Relaxed crystal structures

BP (P42/mnm), relaxed in r2SCAN+rVV10:
{"group": "P4_2/mnm", "cell": {"a": 5.543, "c": 3.193}, "sites": [["B", "4g", 0.3216, 0.6784, 0], ["P", "4f", 0.3192, 0.3192, 0]]}

BAs (R3m), relaxed in r2SCAN+rVV10:
{"group": "R3m", "cell": {"a": 3.364, "c": 24.965}, "sites": [["B", "3a", 0, 0, 0], ["B", "3a", 0, 0, 0.2219], ["B", "3a", 0, 0, 0.7771], ["As", "3a", 0, 0, 0.0826], ["As", "3a", 0, 0, 0.3054], ["As", "3a", 0, 0, 0.8606]]}
